Relaxed point defects in CuPmO2 (R-3m)

Each is one defect in a periodic cell, named by the atoms that it adds and removes. Nearby atoms may have rearranged, and its site needn't be the most stable one. Unless it was free, the lattice is the bulk crystal's, which may come from another functional.

One O vacancy (Cu12O23Pm12, charge +2), loosely relaxed in r2SCAN:
47
Lattice="-7.4066 2.1381 -5.6678 -1.8516 -7.4833 -5.6678 -9.2582 1.069 5.6678" pbc="T T T"
Pm -9.268 -3.031 -8.348
O -11.055 -4.309 -7.551
O -7.488 -4.323 -7.595
O -9.285 -1.029 -7.38
Cu -7.415 -4.28 -5.779
Cu -11.094 -4.273 -5.736
Cu -3.733 -4.263 -5.664
Cu -15.032 -4.228 -5.702
Cu -5.547 -1.113 -5.656
Cu -9.339 -1.065 -5.573
O -7.333 -4.239 -3.975
O -14.831 -4.357 -3.902
O -11.176 -4.272 -3.933
O -3.673 -4.282 -3.854
O -12.974 -1.083 -3.883
O -9.332 -1.039 -3.772
O -5.544 -1.044 -3.848
O -11.111 2.054 -3.78
Pm -9.226 -5.33 -3.142
Pm -5.562 -5.36 -2.866
Pm -14.843 -2.158 -2.936
Pm -3.727 -2.151 -2.865
Pm -7.42 -2.142 -2.866
Pm -12.915 -5.359 -2.766
Pm -11.177 -2.198 -2.821
Pm -13.037 1.036 -2.832
Pm -5.407 0.971 -2.677
Pm -9.454 0.955 -2.564
O -7.486 -6.378 -1.852
O -7.409 0.061 -1.874
O -9.263 -3.292 -1.836
O -13.045 -3.219 -1.805
O -5.581 -3.224 -1.831
O -14.848 -0.069 -1.798
O -11.238 -0.072 -1.704
O -3.672 -0.033 -1.722
Cu -10.023 -5.697 -0.322
Cu -7.407 -0.001 -0.059
Cu -9.311 -3.377 -0.019
Cu -5.566 -3.213 -0.024
Cu -3.727 -0.07 0.087
Cu -11.168 -0.046 0.097
O -7.444 -0.07 1.745
O -9.327 -3.168 1.779
O -11.088 -0.002 1.892
Pm -9.247 -1.017 2.947
O -9.164 1.135 3.916

One O vacancy (Cu12O23Pm12, charge +1, atomic moments summing to 0.6 μB), loosely relaxed in r2SCAN:
47
Lattice="-7.4066 2.1381 -5.6678 -1.8516 -7.4833 -5.6678 -9.2582 1.069 5.6678" pbc="T T T"
Pm -9.245 -3.092 -8.482
O -11.042 -4.311 -7.555
O -7.476 -4.318 -7.552
O -14.862 -4.262 -7.498
O -9.257 -1.076 -7.44
Cu -11.054 -4.292 -5.733
Cu -7.441 -4.297 -5.735
Cu -3.697 -4.273 -5.659
Cu -15.075 -4.221 -5.68
Cu -5.545 -1.08 -5.661
Cu -9.295 -1.101 -5.631
O -14.772 -4.308 -3.877
O -11.146 -4.276 -3.924
O -7.362 -4.252 -3.926
O -3.71 -4.259 -3.85
O -12.971 -1.078 -3.862
O -5.542 -1.09 -3.853
O -9.3 -1.06 -3.826
Pm -9.248 -5.338 -2.956
Pm -14.834 -2.154 -2.884
Pm -12.918 -5.357 -2.783
Pm -5.566 -5.356 -2.845
Pm -11.146 -2.185 -2.837
Pm -7.42 -2.142 -2.844
Pm -3.722 -2.148 -2.819
Pm -5.454 1.022 -2.823
Pm -13.02 1.061 -2.84
Pm -9.403 0.986 -2.687
O -7.404 0.081 -1.887
O -9.271 -3.253 -1.826
O -12.994 -3.213 -1.799
O -5.584 -3.223 -1.805
O -14.833 -0.026 -1.801
O -11.171 -0.031 -1.751
O -3.715 0.011 -1.774
Cu -7.396 0.063 -0.065
Cu -10.373 -5.97 -0.013
Cu -9.341 -3.465 -0.008
Cu -5.562 -3.211 0
Cu -3.748 -0.015 0.036
Cu -11.151 -0.017 0.058
O -7.423 -0.033 1.744
O -9.26 -3.156 1.795
O -3.714 -0.044 1.84
O -11.115 -0.002 1.86
Pm -9.246 -1.022 2.885
O -9.187 1.112 3.922

One Pm vacancy (Cu12O24Pm11, charge -3), loosely relaxed in r2SCAN:
47
Lattice="-7.4066 2.1381 -5.6678 -1.8516 -7.4833 -5.6678 -9.2582 1.069 5.6678" pbc="T T T"
O -9.234 -5.341 -9.513
Pm -9.258 -3.212 -8.509
O -11.081 -4.309 -7.551
O -7.429 -4.292 -7.5
O -9.277 -1.087 -7.503
O -14.5 -4.455 -7.342
Cu -11.277 -4.208 -5.765
Cu -7.227 -4.173 -5.723
Cu -9.256 -1.051 -5.705
Cu -14.645 -4.352 -5.581
Cu -3.727 -4.266 -5.637
Cu -12.941 -1.065 -5.614
Cu -5.555 -1.096 -5.637
Cu -7.585 2.027 -5.623
O -11.422 -4.105 -4.004
O -7.076 -4.09 -3.967
O -9.244 -1.078 -3.911
O -14.841 -4.251 -3.795
O -3.681 -4.271 -3.84
O -16.649 -1.118 -3.798
O -12.965 -1.077 -3.811
O -5.533 -1.058 -3.839
Pm -12.896 -5.345 -2.863
Pm -9.274 1.052 -2.866
Pm -5.62 -5.346 -2.814
Pm -11.072 -2.212 -2.838
Pm -7.432 -2.2 -2.813
Pm -14.792 -2.132 -2.806
Pm -3.707 -2.143 -2.836
Pm -12.999 1.131 -2.834
Pm -5.552 1.063 -2.836
O -11.101 0 -1.858
O -7.418 0.038 -1.877
O -12.967 -3.219 -1.764
O -14.823 -0.002 -1.763
O -3.721 -0.013 -1.832
O -5.527 -3.195 -1.748
O -9.252 -2.854 -1.678
Cu -7.428 -0.184 -0.091
Cu -11.126 -0.013 -0.054
Cu -3.677 -0.021 -0.034
Cu -9.233 -3.034 0.084
O -7.408 -0.365 1.67
O -11.135 -0.021 1.748
O -3.695 0.002 1.76
Pm -9.223 -1.02 2.807
O -9.586 0.877 3.956

One Pm vacancy (Cu12O24Pm11, charge -2, atomic moments summing to 1 μB), relaxed in r2SCAN:
47
Lattice="-7.4066 2.1381 -5.6678 -1.8516 -7.4833 -5.6678 -9.2582 1.069 5.6678" pbc="T T T"
O -9.244 -5.345 -9.494
Pm -9.261 -3.206 -8.508
O -11.089 -4.304 -7.534
O -7.42 -4.289 -7.518
O -9.277 -1.091 -7.499
O -14.497 -4.448 -7.339
Cu -11.293 -4.217 -5.757
Cu -7.257 -4.196 -5.739
Cu -9.251 -1.053 -5.702
Cu -14.628 -4.345 -5.587
Cu -3.727 -4.278 -5.643
Cu -12.946 -1.069 -5.63
Cu -5.56 -1.093 -5.641
Cu -7.557 2.048 -5.604
O -11.424 -4.113 -4.005
O -7.096 -4.105 -3.989
O -9.251 -1.075 -3.908
O -14.831 -4.259 -3.809
O -3.679 -4.273 -3.846
O -16.649 -1.105 -3.811
O -12.962 -1.077 -3.827
O -5.533 -1.057 -3.845
Pm -9.284 1.046 -2.865
Pm -12.897 -5.358 -2.83
Pm -5.616 -5.341 -2.846
Pm -11.079 -2.194 -2.837
Pm -7.427 -2.201 -2.847
Pm -14.782 -2.127 -2.807
Pm -3.703 -2.142 -2.836
Pm -12.987 1.116 -2.836
Pm -5.55 1.057 -2.837
O -7.418 0.028 -1.861
O -12.964 -3.216 -1.769
O -5.537 -3.202 -1.764
O -14.817 -0.002 -1.767
O -11.105 -0.001 -1.846
O -3.724 -0.01 -1.827
O -9.244 -2.855 -1.673
Cu -7.445 -0.193 -0.083
Cu -11.123 -0.009 -0.043
Cu -3.675 -0.009 -0.031
Cu -9.215 -3.02 0.079
O -7.416 -0.361 1.669
O -11.125 -0.015 1.759
O -3.695 -0.002 1.763
Pm -9.234 -1.013 2.841
O -9.566 0.891 3.981

One Cu vacancy (Cu11O24Pm12, charge -1), loosely relaxed in r2SCAN:
47
Lattice="-7.4066 2.1381 -5.6678 -1.8516 -7.4833 -5.6678 -9.2582 1.069 5.6678" pbc="T T T"
O -9.252 -5.345 -9.445
Pm -9.254 -3.256 -8.566
O -14.815 -4.273 -7.476
O -7.374 -4.255 -7.485
O -11.143 -4.246 -7.47
O -9.265 -1.082 -7.465
Cu -14.76 -4.274 -5.672
Cu -7.381 -4.259 -5.683
Cu -11.139 -4.222 -5.667
Cu -9.285 -1.115 -5.665
O -14.797 -4.279 -3.872
O -7.418 -4.285 -3.88
O -3.714 -4.263 -3.865
O -11.117 -4.235 -3.864
O -12.935 -1.056 -3.863
O -9.257 -1.067 -3.861
O -5.547 -1.089 -3.87
Pm -5.568 -5.344 -2.856
Pm -7.41 -2.151 -2.858
Pm -14.809 -2.139 -2.87
Pm -9.193 1.106 -2.868
Pm -5.593 1.095 -2.898
Pm -12.926 -5.373 -2.774
Pm -9.316 -5.381 -2.805
Pm -11.102 -2.123 -2.813
Pm -3.707 -2.139 -2.801
Pm -12.944 1.069 -2.815
O -12.966 -3.187 -1.803
O -9.256 -3.209 -1.811
O -5.58 -3.22 -1.806
O -14.799 -0.013 -1.808
O -11.094 0.01 -1.791
O -7.398 -0.042 -1.805
O -3.72 0.002 -1.799
Cu -9.229 -3.162 -0.007
Cu -5.555 -3.206 -0.001
Cu -12.998 -3.137 0
Cu -14.773 -0.07 -0.005
Cu -7.375 -0.056 -0.002
Cu -11.133 -0.017 0.012
Cu -3.756 -0.002 0.001
O -9.25 -3.197 1.793
O -11.141 -0.023 1.814
O -7.372 -0.032 1.801
O -3.698 -0.004 1.804
Pm -9.262 -1.024 2.893
O -9.261 1.069 3.769

One interstitial O atom (Cu12O25Pm12, charge -2), loosely relaxed in r2SCAN:
49
Lattice="-7.4066 2.1381 -5.6678 -1.8516 -7.4833 -5.6678 -9.2582 1.069 5.6678" pbc="T T T"
O -9.213 -5.334 -9.368
Pm -9.24 -3.229 -8.224
O -14.725 -4.305 -7.431
O -11.202 -4.28 -7.412
O -7.252 -4.195 -7.394
Cu -9.337 -0.97 -5.701
Cu -14.755 -4.33 -5.622
Cu -11.173 -4.334 -5.602
Cu -7.351 -4.244 -5.578
Cu -7.468 2.094 -5.511
O -5.596 -3.239 -4.541
O -3.4 -4.505 -3.892
O -12.906 -1.047 -3.886
O -9.251 -1.043 -3.9
O -5.59 -0.71 -3.883
O -7.722 -4.466 -3.788
O -11.09 -4.363 -3.785
O -14.83 -4.315 -3.811
Pm -3.845 -2.229 -3.226
Pm -5.555 -5.217 -3.13
Pm -7.285 -2.213 -3.124
Pm -11.067 -2.169 -2.859
Pm -14.779 -2.131 -2.887
Pm -12.957 1.106 -2.854
Pm -12.996 -5.39 -2.793
Pm -9.235 1.073 -2.773
Pm -5.553 1.08 -2.554
Pm -9.29 -5.374 -2.523
O -12.947 -3.205 -1.847
O -5.52 -3.198 -1.825
O -9.234 -3.131 -1.763
O -1.968 -3.125 -1.833
O -3.679 -0.15 -1.831
O -14.794 -0.006 -1.841
O -11.123 -0.018 -1.84
O -7.45 -0.084 -1.739
Cu -12.857 -3.3 -0.033
Cu -5.492 -3.181 -0.027
Cu -9.272 -3.143 0.046
Cu -3.65 -0.128 -0.031
Cu -11.074 0.009 -0.043
Cu -14.829 0.111 -0.025
Cu -7.481 -0.032 0.071
O -11.074 0.004 1.752
O -3.669 -0.027 1.77
O -9.289 -3.218 1.858
O -7.461 0.039 1.889
Pm -9.303 -1.092 2.884
O -9.384 0.991 4.01

One interstitial O atom (Cu12O25Pm12, charge -1, atomic moments summing to 0.9 μB), loosely relaxed in r2SCAN:
49
Lattice="-7.4066 2.1381 -5.6678 -1.8516 -7.4833 -5.6678 -9.2582 1.069 5.6678" pbc="T T T"
O -9.229 -5.343 -9.389
Pm -9.256 -3.215 -8.323
O -14.725 -4.295 -7.437
O -11.188 -4.259 -7.417
O -7.319 -4.232 -7.367
Cu -9.315 -0.985 -5.681
Cu -14.756 -4.31 -5.627
Cu -11.162 -4.309 -5.606
Cu -7.208 -4.177 -5.549
Cu -7.466 2.09 -5.531
O -5.755 -3.289 -4.732
O -3.481 -4.407 -3.868
O -12.929 -1.061 -3.903
O -9.252 -1.039 -3.88
O -5.537 -0.816 -3.86
O -7.708 -4.473 -3.81
O -14.832 -4.304 -3.815
O -11.082 -4.35 -3.791
Pm -5.552 -5.265 -3.06
Pm -7.325 -2.188 -3.062
Pm -3.776 -2.188 -3.098
Pm -11.08 -2.16 -2.852
Pm -14.779 -2.128 -2.878
Pm -12.982 -5.371 -2.8
Pm -12.956 1.091 -2.848
Pm -9.245 1.069 -2.748
Pm -5.549 1.062 -2.645
Pm -9.305 -5.385 -2.533
O -5.543 -3.21 -1.857
O -12.954 -3.198 -1.836
O -9.225 -3.137 -1.774
O -1.935 -3.138 -1.813
O -3.671 -0.117 -1.811
O -14.791 -0.015 -1.831
O -11.13 -0.021 -1.824
O -7.427 -0.085 -1.749
Cu -12.909 -3.214 -0.016
Cu -9.259 -3.15 0.036
Cu -5.524 -3.197 -0.048
Cu -3.648 -0.1 -0.011
Cu -14.769 0.004 -0.006
Cu -11.097 0 -0.024
Cu -7.459 -0.044 0.062
O -9.283 -3.226 1.849
O -11.076 0.005 1.775
O -3.665 -0.026 1.789
O -7.447 0.038 1.878
Pm -9.281 -1.092 2.874
O -9.372 0.994 3.994

One interstitial Pm atom (Cu12O24Pm13, charge +3), loosely relaxed in r2SCAN:
49
Lattice="-7.4066 2.1381 -5.6678 -1.8516 -7.4833 -5.6678 -9.2582 1.069 5.6678" pbc="T T T"
O -9.173 -5.334 -9.448
Pm -9.221 -3.222 -8.398
O -14.84 -4.269 -7.435
O -11.064 -4.264 -7.407
O -9.263 -1.116 -7.391
O -7.255 -4.178 -7.319
Cu -8.14 -4.716 -5.658
Cu -15 -4.506 -5.657
Cu -12.881 -1.019 -5.65
Cu -10.887 -4.329 -5.6
Pm -5.671 -3.146 -5.601
Cu -9.252 -1.122 -5.58
O -3.896 -4.158 -4.006
O -7.215 -4.145 -4.048
O -5.574 -1.263 -4.011
O -14.818 -4.396 -3.865
O -12.9 -1.02 -3.859
O -11.131 -4.299 -3.805
O -9.225 -1.088 -3.774
O -11.122 2.127 -3.762
Pm -14.802 -2.158 -3.279
Pm -9.288 -5.378 -2.798
Pm -11.105 -2.128 -2.803
Pm -9.242 1.064 -2.798
Pm -12.956 -5.362 -2.738
Pm -5.54 -5.387 -2.676
Pm -3.661 -2.134 -2.671
Pm -12.937 1.044 -2.731
Pm -5.533 1.067 -2.72
Pm -7.438 -2.117 -2.616
O -9.29 -3.251 -1.781
O -5.548 -3.219 -1.767
O -13.154 -3.092 -1.725
O -11.084 -0.02 -1.716
O -7.37 0.03 -1.705
O -3.719 -0.004 -1.713
O -14.846 -0.263 -1.632
Cu -12.405 -3.322 -0.028
Cu -9.519 -3.234 0.003
Cu -14.765 0.795 -0.002
Cu -11.115 -0.052 0.095
Cu -3.758 -0.016 0.098
Cu -7.32 0.203 0.099
Cu -16.46 3.124 0.081
O -9.343 -3.189 1.795
O -7.401 -0.051 1.891
O -11.091 -0.006 1.913
Pm -9.261 -1.093 2.922
O -9.214 1.061 3.944

One interstitial Pm atom (Cu12O24Pm13, charge +2, atomic moments summing to 0.7 μB), loosely relaxed in r2SCAN:
49
Lattice="-7.4066 2.1381 -5.6678 -1.8516 -7.4833 -5.6678 -9.2582 1.069 5.6678" pbc="T T T"
O -9.144 -5.326 -9.444
Pm -9.238 -3.229 -8.339
O -14.871 -4.25 -7.447
O -11.115 -4.278 -7.435
O -9.265 -1.1 -7.389
O -7.144 -4.101 -7.291
Cu -8.23 -4.762 -5.661
Cu -15.038 -4.486 -5.661
Cu -10.799 -4.417 -5.609
Pm -5.683 -3.147 -5.633
Cu -9.259 -1.123 -5.581
Cu -12.854 -1.008 -5.636
O -7.107 -4.095 -4.081
O -5.563 -1.291 -4.023
O -14.852 -4.4 -3.859
O -3.788 -4.212 -3.934
O -11.202 -4.284 -3.802
O -9.239 -1.099 -3.779
O -12.894 -1.017 -3.844
O -11.136 2.114 -3.757
Pm -14.813 -2.153 -3.3
Pm -9.292 -5.381 -2.928
Pm -11.106 -2.143 -2.799
Pm -9.233 1.059 -2.792
Pm -12.96 -5.359 -2.733
Pm -5.554 -5.385 -2.679
Pm -3.663 -2.122 -2.7
Pm -12.953 1.043 -2.709
Pm -7.427 -2.139 -2.637
Pm -5.552 1.133 -2.583
O -9.283 -3.284 -1.805
O -5.523 -3.212 -1.752
O -13.151 -3.087 -1.7
O -11.074 -0.026 -1.716
O -7.392 -0.026 -1.743
O -3.721 -0.011 -1.703
O -14.863 -0.235 -1.633
Cu -12.405 -3.297 0
Cu -9.514 -3.257 -0.015
Cu -14.842 0.823 0.02
Cu -11.099 -0.056 0.091
Cu -3.778 -0.031 0.107
Cu -7.326 0.323 0.083
Cu -16.424 3.113 0.076
O -9.366 -3.201 1.785
O -7.406 -0.116 1.887
O -11.089 0.009 1.905
Pm -9.258 -1.089 2.913
O -9.206 1.065 3.931

One interstitial Cu atom (Cu13O24Pm12, charge +1), loosely relaxed in r2SCAN:
49
Lattice="-7.4066 2.1381 -5.6678 -1.8516 -7.4833 -5.6678 -9.2582 1.069 5.6678" pbc="T T T"
O -9.253 -5.348 -9.627
Pm -9.265 -3.222 -8.596
O -14.868 -4.28 -7.465
O -11.049 -4.301 -7.505
O -7.504 -4.331 -7.509
O -9.192 -1.123 -7.476
Cu -11.042 -4.286 -5.701
Cu -7.478 -4.318 -5.705
Cu -14.871 -4.247 -5.66
Cu -9.191 -1.126 -5.664
Cu -12.994 -1.082 -5.591
Cu -5.573 -3.218 -4.708
O -11.087 -4.259 -3.902
O -14.824 -4.22 -3.859
O -7.284 -4.209 -3.893
O -3.815 -4.191 -3.867
O -5.534 -1.217 -3.87
O -9.209 -1.109 -3.855
O -12.999 -1.092 -3.793
Pm -12.959 -5.341 -2.932
Pm -9.264 -5.345 -2.882
Pm -9.25 1.07 -2.921
Pm -5.566 1.069 -2.93
Pm -11.107 -2.132 -2.849
Pm -12.955 1.066 -2.849
Pm -14.81 -2.144 -2.707
Pm -5.55 -5.396 -2.639
Pm -7.453 -2.11 -2.64
Pm -3.648 -2.108 -2.595
O -12.908 -3.266 -1.806
O -9.29 -3.25 -1.79
O -11.084 0.018 -1.824
O -14.839 0.073 -1.81
O -7.393 0.065 -1.835
O -3.72 0.084 -1.804
O -5.565 -3.208 -1.722
Cu -9.259 -3.273 0.014
Cu -12.919 -3.236 -0.011
Cu -14.812 0.047 -0.015
Cu -11.134 -0.009 -0.013
Cu -7.373 0.066 -0.03
Cu -3.722 0.087 0.008
O -9.211 -3.251 1.815
O -11.178 -0.039 1.801
O -7.375 0.01 1.768
O -3.712 0.059 1.817
Pm -9.253 -1.066 2.733
O -9.249 1.076 3.767
Cu -9.24 1.072 5.574

O in place of one Pm atom (Cu12O25Pm11, charge -3), loosely relaxed in r2SCAN:
48
Lattice="-7.4066 2.1381 -5.6678 -1.8516 -7.4833 -5.6678 -9.2582 1.069 5.6678" pbc="T T T"
O -9.229 -5.25 -9.445
Pm -9.26 -3.141 -8.448
O -11.089 -4.252 -7.525
O -7.389 -4.219 -7.521
O -9.293 -1.022 -7.447
O -14.335 -4.408 -7.278
Cu -11.29 -4.142 -5.738
Cu -7.189 -4.111 -5.748
Cu -9.292 -0.979 -5.656
Cu -3.741 -4.192 -5.635
Cu -5.545 -1.076 -5.618
Cu -12.914 -0.992 -5.619
Cu -14.555 -4.314 -5.54
Cu -7.677 2.083 -5.523
O -7.066 -4.051 -3.993
O -11.41 -4.041 -3.972
O -9.281 -1.026 -3.871
O -14.844 -4.214 -3.78
O -3.655 -4.204 -3.837
O -12.9 -1.005 -3.812
O -5.519 -1.005 -3.828
Pm -12.902 -5.285 -2.86
Pm -7.439 -2.163 -2.87
Pm -14.785 -2.051 -2.899
Pm -9.293 1.128 -2.872
Pm -5.592 -5.289 -2.843
Pm -11.076 -2.173 -2.782
Pm -3.698 -2.082 -2.814
Pm -5.547 1.126 -2.831
Pm -12.971 1.181 -2.725
O -7.429 0.098 -1.937
O -13.005 -3.15 -1.763
O -5.533 -3.142 -1.758
O -3.74 0.048 -1.829
O -11.088 0.057 -1.811
O -9.216 -2.809 -1.668
O -14.813 -0.012 -1.736
Cu -7.458 -0.366 -0.235
Cu -11.095 0.023 -0.012
Cu -3.692 0.02 -0.032
Cu -9.23 -2.942 0.098
O -7.418 -0.863 1.471
O -11.1 0.014 1.784
O -3.732 0.034 1.761
O -9.291 -3.164 1.885
O -7.414 0.392 2.356
Pm -9.257 -0.96 2.959
O -9.778 0.92 4.083

O in place of one Pm atom (Cu12O25Pm11, charge -5), loosely relaxed in r2SCAN:
48
Lattice="-7.4066 2.1381 -5.6678 -1.8516 -7.4833 -5.6678 -9.2582 1.069 5.6678" pbc="T T T"
O -9.146 -5.3 -9.556
Pm -9.214 -3.153 -8.523
O -11.012 -4.306 -7.568
O -7.448 -4.288 -7.455
O -9.15 -1.103 -7.433
O -14.558 -4.331 -7.305
Cu -11.191 -4.117 -5.775
Cu -7.226 -4.149 -5.683
Cu -7.6 2.035 -5.655
Cu -14.705 -4.228 -5.551
Cu -9.145 -1.082 -5.636
Cu -3.708 -4.274 -5.535
Cu -5.564 -1.085 -5.514
Cu -13.002 -1.105 -5.443
O -11.45 -3.766 -4.044
O -7.023 -4.036 -3.933
O -14.808 -4.188 -3.764
O -16.562 -1.113 -3.773
O -9.208 -1.098 -3.84
O -3.69 -4.199 -3.723
O -5.49 -1.091 -3.701
O -12.947 -1.064 -3.635
Pm -12.739 -5.441 -3.211
Pm -9.221 1.083 -2.906
Pm -5.592 -5.331 -2.768
Pm -5.485 1.072 -2.808
Pm -7.407 -2.169 -2.726
Pm -11.071 -2.167 -2.614
Pm -14.745 -2.107 -2.629
Pm -12.957 1.103 -2.578
Pm -3.697 -2.135 -2.45
O -7.399 0.11 -1.867
O -10.956 0.069 -1.821
O -3.664 0.101 -1.755
O -12.937 -3.28 -1.665
O -5.625 -3.259 -1.584
O -9.194 -2.98 -1.647
O -14.862 0.04 -1.645
Cu -7.37 -0.116 -0.061
Cu -11.104 -0.027 0.009
Cu -3.649 0.09 0.04
Cu -9.162 -3.14 0.109
O -9.447 0.909 0.968
O -7.115 -0.556 1.661
O -11.54 -0.248 1.79
O -3.706 0.033 1.835
Pm -9.212 -0.843 2.481
O -9.656 0.85 3.926

O in place of one Pm atom (Cu12O25Pm11, charge -2, atomic moments summing to 1 μB), loosely relaxed in r2SCAN:
48
Lattice="-7.4066 2.1381 -5.6678 -1.8516 -7.4833 -5.6678 -9.2582 1.069 5.6678" pbc="T T T"
O -9.241 -5.253 -9.44
Pm -9.254 -3.141 -8.449
O -11.095 -4.243 -7.507
O -7.375 -4.216 -7.524
O -9.291 -1.025 -7.446
O -14.324 -4.398 -7.271
Cu -7.225 -4.122 -5.751
Cu -11.322 -4.14 -5.733
Cu -9.293 -0.994 -5.655
Cu -3.734 -4.198 -5.636
Cu -5.542 -1.073 -5.621
Cu -14.542 -4.302 -5.544
Cu -7.644 2.101 -5.524
O -7.097 -4.058 -4.002
O -11.431 -4.04 -3.981
O -9.285 -1.029 -3.869
O -14.834 -4.218 -3.791
O -3.648 -4.209 -3.839
O -12.904 -1.01 -3.829
O -5.52 -1.004 -3.832
Pm -5.592 -5.278 -2.881
Pm -7.428 -2.149 -2.882
Pm -14.778 -2.045 -2.895
Pm -9.298 1.113 -2.865
Pm -12.912 -5.296 -2.813
Pm -11.089 -2.138 -2.776
Pm -3.701 -2.08 -2.817
Pm -5.549 1.118 -2.829
Pm -12.968 1.163 -2.736
O -7.428 0.096 -1.932
O -5.541 -3.151 -1.772
O -13.004 -3.141 -1.763
O -3.742 0.049 -1.819
O -11.09 0.06 -1.792
O -9.218 -2.815 -1.669
O -14.81 -0.017 -1.738
Cu -7.45 -0.368 -0.231
Cu -5.515 -3.137 0.033
Cu -11.093 0.034 0.007
Cu -3.694 0.03 -0.024
Cu -9.234 -2.962 0.085
O -7.42 -0.873 1.47
O -11.093 0.024 1.802
O -3.727 0.032 1.768
O -9.292 -3.163 1.865
O -7.407 0.388 2.346
Pm -9.249 -0.962 2.965
O -9.732 0.934 4.088

O in place of one Pm atom (Cu12O25Pm11, charge -4, atomic moments summing to 0.9 μB), loosely relaxed in r2SCAN:
48
Lattice="-7.4066 2.1381 -5.6678 -1.8516 -7.4833 -5.6678 -9.2582 1.069 5.6678" pbc="T T T"
O -9.173 -5.312 -9.543
Pm -9.224 -3.164 -8.518
O -11.023 -4.294 -7.563
O -7.448 -4.291 -7.457
O -9.162 -1.092 -7.444
O -14.51 -4.37 -7.28
Cu -11.189 -4.118 -5.773
Cu -7.233 -4.161 -5.683
Cu -9.167 -1.067 -5.645
Cu -7.586 2.026 -5.648
Cu -3.703 -4.294 -5.549
Cu -14.677 -4.248 -5.53
Cu -12.992 -1.094 -5.463
Cu -5.572 -1.084 -5.53
O -11.415 -3.865 -4.028
O -7.041 -4.049 -3.932
O -16.56 -1.122 -3.757
O -9.224 -1.078 -3.847
O -14.804 -4.186 -3.744
O -3.688 -4.195 -3.742
O -12.954 -1.065 -3.656
O -5.487 -1.095 -3.722
Pm -12.777 -5.41 -3.117
Pm -9.217 1.089 -2.878
Pm -5.596 -5.332 -2.775
Pm -5.499 1.069 -2.809
Pm -11.062 -2.187 -2.692
Pm -7.417 -2.171 -2.745
Pm -14.746 -2.114 -2.62
Pm -12.973 1.128 -2.649
Pm -3.712 -2.145 -2.489
O -7.394 0.096 -1.86
O -11.01 0.041 -1.777
O -3.661 0.086 -1.76
O -12.914 -3.291 -1.679
O -14.859 0.054 -1.66
O -5.616 -3.243 -1.603
O -9.211 -2.908 -1.623
Cu -7.389 -0.072 -0.049
Cu -3.642 0.068 0.037
Cu -9.172 -3.109 0.127
Cu -10.993 0.05 0.051
O -9.475 0.825 0.865
O -7.174 -0.455 1.685
O -11.487 -0.2 1.787
O -3.696 0.017 1.833
Pm -9.204 -0.901 2.569
O -9.628 0.854 3.927

O in place of one Cu atom (Cu11O25Pm12, charge -1), loosely relaxed in r2SCAN:
48
Lattice="-7.4066 2.1381 -5.6678 -1.8516 -7.4833 -5.6678 -9.2582 1.069 5.6678" pbc="T T T"
O -9.249 -5.346 -9.439
Pm -9.248 -3.256 -8.592
O -11.126 -4.261 -7.464
O -14.82 -4.238 -7.476
O -7.354 -4.241 -7.509
O -9.306 -1.169 -7.451
Cu -14.734 -4.275 -5.667
Cu -11.143 -4.228 -5.656
Cu -7.346 -4.232 -5.707
Cu -3.761 -4.184 -5.659
Cu -5.5 -1.179 -5.651
Cu -9.314 -1.171 -5.647
Cu -12.925 -1.059 -5.646
O -14.756 -4.309 -3.861
O -7.374 -4.256 -3.898
O -3.72 -4.25 -3.861
O -5.538 -1.105 -3.853
O -11.126 -4.245 -3.848
O -9.248 -1.096 -3.842
O -12.906 -1.042 -3.842
Pm -9.214 -5.327 -2.962
Pm -14.8 -2.133 -2.911
Pm -9.196 1.101 -2.915
Pm -5.593 1.097 -2.91
Pm -5.535 -5.338 -2.818
Pm -11.093 -2.129 -2.778
Pm -7.386 -2.127 -2.808
Pm -3.675 -2.125 -2.775
Pm -12.944 1.075 -2.781
Pm -12.953 -5.376 -2.686
O -12.981 -3.171 -1.793
O -9.228 -3.237 -1.808
O -5.551 -3.211 -1.783
O -14.788 -0.041 -1.785
O -11.082 0.014 -1.771
O -7.405 -0.025 -1.788
O -3.805 0.007 -1.789
O -0.971 -0.527 -1.128
Cu -9.21 -3.138 0
Cu -7.397 -0.063 0.02
Cu -11.089 -0.008 0.036
Cu -3.806 0 0.015
O -9.248 -3.137 1.807
O -11.074 0.002 1.842
O -7.397 -0.045 1.828
O -3.716 0.011 1.821
Pm -9.285 -1.051 3.013
O -9.053 1.179 3.892

O in place of one Cu atom (Cu11O25Pm12, charge -3), loosely relaxed in r2SCAN:
48
Lattice="-7.4066 2.1381 -5.6678 -1.8516 -7.4833 -5.6678 -9.2582 1.069 5.6678" pbc="T T T"
O -9.311 -5.382 -9.594
Pm -9.223 -3.248 -8.794
O -7.396 -4.273 -7.598
O -11.082 -4.251 -7.517
O -9.209 -1.465 -7.421
Cu -7.288 -4.214 -5.789
Cu -14.697 -4.2 -5.704
Cu -11.139 -4.194 -5.704
Cu -3.764 -4.096 -5.607
Cu -9.231 -1.222 -5.622
Cu -5.424 -1.218 -5.604
Cu -12.969 -1.072 -5.586
O -7.253 -4.19 -3.978
O -14.696 -4.251 -3.902
O -11.152 -4.191 -3.896
O -3.711 -4.134 -3.813
O -5.428 -1.156 -3.809
O -9.239 -1.097 -3.811
O -12.901 -1.038 -3.789
Pm -9.246 -5.34 -3.096
Pm -5.569 1.11 -3.126
Pm -14.801 -2.135 -2.868
Pm -9.191 1.101 -2.933
Pm -5.503 -5.294 -2.843
Pm -11.076 -2.158 -2.758
Pm -7.332 -2.12 -2.84
Pm -12.958 1.102 -2.758
Pm -12.907 -5.506 -2.411
Pm -3.545 -2.046 -2.425
O -7.398 -6.326 -1.847
O -9.172 -3.245 -1.842
O -11.078 0.016 -1.759
O -7.371 0.01 -1.845
O -12.964 -3.167 -1.733
O -5.57 -3.217 -1.712
O -14.775 -0.021 -1.729
O -4.017 0.243 -1.749
O -1.891 -1.09 -1.119
Cu -9.128 -3.14 -0.032
Cu -7.354 -0.072 -0.032
Cu -3.812 0.097 0.049
Cu -11.116 -0.012 0.052
O -9.172 -3.118 1.772
O -7.351 -0.086 1.776
O -11.111 -0.012 1.854
O -3.71 0.021 1.861
Pm -9.368 -0.946 3.262
O -8.964 1.239 3.751
